Relaxed surfaces of Ca6Zn2O (P21/c)

Miller indices refer to the conventional cell with roughly a = 6.9 Å, b = 7.4 Å, c = 11.8 Å, beta = 123.5°. A slab's termination, or an adsorbate's site, needn't be the most stable one. Unless it was free, the lattice is the bulk crystal's, which may come from another functional.

A (10-4) slab with N added as an adsorbate (36 Ca, 1 N, 6 O and 12 Zn atoms), relaxed in RPBE with the first 30 atoms held:
55
Lattice="7.5503 0 0 0 23.4426 0 0 0 22.6297" pbc="T T F"
Zn 4.594 3.225 6.478
Ca 7.448 4.511 6.521
Zn 6.732 14.946 6.478
Ca 3.878 16.232 6.521
Ca 6.339 8.775 6.748
Ca 4.987 20.496 6.748
Ca 5.849 0.324 7.093
Ca 2.145 9.54 7.105
Ca 5.477 12.045 7.093
Ca 1.63 21.261 7.105
O 0.067 10.784 7.314
O 3.708 22.505 7.314
Ca 2.501 1.151 7.485
Ca 1.274 12.873 7.485
Ca 3.617 5.984 7.692
Ca 0.158 17.705 7.692
Zn 0.696 6.91 8.164
Zn 3.08 18.631 8.164
Zn 4.452 9.418 9.157
Zn 6.874 21.139 9.157
Ca 5.143 3.318 9.5
Ca 6.182 15.039 9.5
Ca 7.406 10.411 9.669
Ca 3.92 22.132 9.669
Ca 1.608 4.161 9.92
Ca 2.167 15.882 9.92
O 3.775 5.431 10.065
O 0 17.152 10.065
Ca 5.943 6.701 10.209
Ca 5.383 18.422 10.209
Ca 0.148 0.44 10.519
Ca 3.631 12.166 10.514
Ca 2.403 7.532 10.629
Ca 1.266 19.239 10.657
Zn 3.159 1.444 10.988
Zn 0.668 13.109 10.994
Zn 4.403 15.288 11.841
Zn 6.857 4.043 11.949
Ca 3.972 4.886 12.433
Ca 7.218 16.801 12.498
N 5.82 18.589 12.485
Ca 5.032 9.661 12.661
Ca 6.009 20.745 12.784
O 0.141 0.467 12.89
O 3.811 11.709 12.876
Ca 5.537 1.217 13.088
Ca 1.685 10.464 13.064
Ca 5.926 12.966 13.124
Ca 1.881 22.457 13.11
Ca 1.298 2.336 13.405
Ca 3.951 17.823 13.425
Ca 2.513 13.704 13.469
Ca 0.075 6.407 13.635
Zn 2.96 7.584 13.69
Zn 1.206 19.453 13.819

A (10-4) slab with N added as an adsorbate (36 Ca, 1 N, 6 O and 12 Zn atoms), relaxed in RPBE with the first 30 atoms held:
55
Lattice="7.5503 0 0 0 23.4426 0 0 0 22.6297" pbc="T T F"
Zn 4.594 3.225 6.478
Ca 7.448 4.511 6.521
Zn 6.732 14.946 6.478
Ca 3.878 16.232 6.521
Ca 6.339 8.775 6.748
Ca 4.987 20.496 6.748
Ca 5.849 0.324 7.093
Ca 2.145 9.54 7.105
Ca 5.477 12.045 7.093
Ca 1.63 21.261 7.105
O 0.067 10.784 7.314
O 3.708 22.505 7.314
Ca 2.501 1.151 7.485
Ca 1.274 12.873 7.485
Ca 3.617 5.984 7.692
Ca 0.158 17.705 7.692
Zn 0.696 6.91 8.164
Zn 3.08 18.631 8.164
Zn 4.452 9.418 9.157
Zn 6.874 21.139 9.157
Ca 5.143 3.318 9.5
Ca 6.182 15.039 9.5
Ca 7.406 10.411 9.669
Ca 3.92 22.132 9.669
Ca 1.608 4.161 9.92
Ca 2.167 15.882 9.92
O 3.775 5.431 10.065
O 0 17.152 10.065
Ca 5.943 6.701 10.209
Ca 5.383 18.422 10.209
Ca 0.127 0.463 10.488
Ca 3.671 12.204 10.455
Ca 1.382 19.262 10.621
Ca 2.416 7.434 10.763
Zn 3.088 1.438 11.007
Zn 0.688 13.156 10.977
Zn 6.804 3.769 11.947
Zn 4.48 15.753 11.944
Ca 7.395 16.637 12.432
Ca 3.886 4.855 12.51
Ca 6.294 21.39 12.643
O 7.479 0.017 12.845
Ca 5.13 9.844 12.751
O 3.89 11.907 12.828
N 2.309 6.397 12.858
Ca 5.941 13.157 13.043
Ca 2.107 22.188 13.03
Ca 5.365 1.245 13.089
Ca 1.792 10.701 13.069
Ca 2.586 13.94 13.369
Ca 1.17 1.949 13.454
Ca 0.278 6.118 13.59
Ca 3.701 18.111 13.627
Zn 0.837 19.337 13.677
Zn 2.999 7.945 13.78

A (10-4) slab (36 Ca, 6 O and 12 Zn atoms), relaxed in RPBE with the first 30 atoms held:
54
Lattice="7.5503 0 0 0 23.4426 0 0 0 22.6297" pbc="T T F"
Zn 4.594 3.225 6.478
Ca 7.448 4.511 6.521
Zn 6.732 14.946 6.478
Ca 3.878 16.232 6.521
Ca 6.339 8.775 6.748
Ca 4.987 20.496 6.748
Ca 5.849 0.324 7.093
Ca 2.145 9.54 7.105
Ca 5.477 12.045 7.093
Ca 1.63 21.261 7.105
O 0.067 10.784 7.314
O 3.708 22.505 7.314
Ca 2.501 1.151 7.485
Ca 1.274 12.873 7.485
Ca 3.617 5.984 7.692
Ca 0.158 17.705 7.692
Zn 0.696 6.91 8.164
Zn 3.08 18.631 8.164
Zn 4.452 9.418 9.157
Zn 6.874 21.139 9.157
Ca 5.143 3.318 9.5
Ca 6.182 15.039 9.5
Ca 7.406 10.411 9.669
Ca 3.92 22.132 9.669
Ca 1.608 4.161 9.92
Ca 2.167 15.882 9.92
O 3.775 5.431 10.065
O 0 17.152 10.065
Ca 5.943 6.701 10.209
Ca 5.383 18.422 10.209
Ca 0.143 0.465 10.459
Ca 3.63 12.17 10.459
Ca 2.407 7.547 10.628
Ca 1.369 19.263 10.63
Zn 3.102 1.444 10.974
Zn 0.676 13.163 10.97
Zn 6.855 3.952 11.961
Zn 4.471 15.666 11.963
Ca 3.934 4.88 12.439
Ca 7.392 16.595 12.44
Ca 5.053 9.706 12.643
Ca 6.277 21.44 12.641
O 7.482 0.082 12.818
O 3.841 11.797 12.816
Ca 5.41 1.325 13.034
Ca 1.708 10.539 13.036
Ca 5.922 13.04 13.019
Ca 2.06 22.268 13.036
Ca 1.213 2.091 13.386
Ca 2.564 13.809 13.381
Ca 0.106 6.351 13.601
Ca 3.678 18.065 13.61
Zn 2.96 7.639 13.65
Zn 0.82 19.359 13.65
